Relaxed crystal structures

Ba2Ca6Rh (Fm-3m), relaxed in r2SCAN+rVV10:
{"group": "Fm-3m", "cell": {"a": 11.501}, "sites": [["Ba", "8c", 0.25, 0.25, 0.25], ["Ca", "24e", 0.242, 0, 0], ["Rh", "4a", 0, 0, 0]]}

CsBaCa2Sb2 (P4/nmm), relaxed in r2SCAN+rVV10:
{"group": "P4/nmm", "origin": 2, "cell": {"a": 5.194, "c": 17.669}, "sites": [["Cs", "2c", 0.25, 0.25, 0.9345], ["Ba", "2c", 0.25, 0.25, 0.433], ["Ca", "4f", 0.75, 0.25, 0.257], ["Sb", "2c", 0.25, 0.25, 0.1579], ["Sb", "2c", 0.25, 0.25, 0.6374]]}

CsBaCa2SnSb (P4/nmm), relaxed in r2SCAN+rVV10:
{"group": "P4/nmm", "origin": 2, "cell": {"a": 5.313, "c": 17.164}, "sites": [["Cs", "2c", 0.25, 0.25, 0.9323], ["Ba", "2c", 0.25, 0.25, 0.4296], ["Ca", "4f", 0.75, 0.25, 0.2575], ["Sb", "2c", 0.25, 0.25, 0.1599], ["Sn", "2c", 0.25, 0.25, 0.6341]]}

Cs3Ba2Ca8Ge4As2 (I4/mmm), relaxed in r2SCAN+rVV10:
{"group": "I4/mmm", "cell": {"a": 5.062, "c": 53.362}, "sites": [["Cs", "2a", 0, 0, 0], ["Cs", "4e", 0, 0, 0.4484], ["Ba", "4e", 0, 0, 0.2702], ["Ca", "8g", 0, 0.5, 0.1089], ["Ca", "8g", 0, 0.5, 0.1749], ["Ge", "4e", 0, 0, 0.3581], ["Ge", "4e", 0, 0, 0.2082], ["As", "4e", 0, 0, 0.0793]]}

Cs5Ca2As2 (I4/mmm), relaxed in r2SCAN+rVV10:
{"group": "I4/mmm", "cell": {"a": 5.233, "c": 36.643}, "sites": [["Cs", "2a", 0, 0, 0], ["Cs", "4e", 0, 0, 0.396], ["Cs", "4e", 0, 0, 0.1699], ["Ca", "4d", 0, 0.5, 0.25], ["As", "4e", 0, 0, 0.2891]]}

Rb3Ba4Ca8Si5As2 (P4/mmm), relaxed in r2SCAN+rVV10:
{"group": "P4/mmm", "cell": {"a": 5.041, "c": 30.437}, "sites": [["Rb", "1a", 0, 0, 0], ["Rb", "2h", 0.5, 0.5, 0.086], ["As", "2g", 0, 0, 0.13], ["Ca", "4i", 0, 0.5, 0.1805], ["Si", "2h", 0.5, 0.5, 0.2373], ["Ba", "2g", 0, 0, 0.2748], ["Ba", "2h", 0.5, 0.5, 0.3459], ["Si", "2g", 0, 0, 0.3838], ["Ca", "4i", 0, 0.5, 0.4422], ["Si", "1d", 0.5, 0.5, 0.5]]}

Cs5Ba4Ca10Sn5As4 (P4mm), relaxed in r2SCAN+rVV10:
{"group": "P4mm", "cell": {"a": 5.213, "c": 40.049}, "sites": [["Cs", "1a", 0, 0, 0], ["Cs", "1b", 0.5, 0.5, 0.0671], ["As", "1a", 0, 0, 0.1036], ["Ca", "2c", 0.5, 0, 0.1398], ["As", "1b", 0.5, 0.5, 0.1753], ["Cs", "1a", 0, 0, 0.2157], ["Cs", "1b", 0.5, 0.5, 0.2666], ["As", "1a", 0, 0, 0.3074], ["Ca", "2c", 0.5, 0, 0.3429], ["Sn", "1b", 0.5, 0.5, 0.3901], ["Ba", "1a", 0, 0, 0.417], ["Ba", "1b", 0.5, 0.5, 0.4781], ["Sn", "1a", 0, 0, 0.5057], ["Ca", "2c", 0.5, 0, 0.5545], ["Sn", "1b", 0.5, 0.5, 0.6013], ["Ca", "2c", 0.5, 0, 0.6482], ["Sn", "1a", 0, 0, 0.697], ["Ba", "1b", 0.5, 0.5, 0.7246], ["Ba", "1a", 0, 0, 0.7857], ["Sn", "1b", 0.5, 0.5, 0.8126], ["Ca", "2c", 0.5, 0, 0.8599], ["As", "1a", 0, 0, 0.896], ["Cs", "1b", 0.5, 0.5, 0.933]]}
